Relaxed surfaces of Mg2Ir2HfAg (P4/mmm)

Miller indices refer to the conventional cell with roughly a = 3.2 Å, c = 19.9 Å. A slab's termination, or an adsorbate's site, needn't be the most stable one. Unless it was free, the lattice is the bulk crystal's, which may come from another functional.

A (001) slab (2 Ag, 2 Hf, 4 Ir and 4 Mg atoms), relaxed in r2SCAN with the first 6 atoms held:
12
Lattice="3.1943 0 0 0 3.1943 0 0 0 32.9822" pbc="T T F"
Ir 1.597 1.597 12.274
Mg 0 0 13.84
Ir 1.597 1.597 15.407
Hf 0 0 16.996
Ir 1.597 1.597 18.576
Mg 0 0 20.181
Mg 0 0 7.582
Ir 1.597 1.597 9.104
Hf 0 0 10.706
Ag 1.597 1.597 21.864
Mg 0 0 23.668
Ag 1.597 1.597 25.339
